Relaxed crystal structures

Th4C3 (Pm-3m), relaxed in r2SCAN:
{"group": "Pm-3m", "cell": {"a": 5.318}, "sites": [["Th", "1a", 0, 0, 0], ["Th", "3c", 0, 0.5, 0.5], ["C", "3d", 0.5, 0, 0]]}
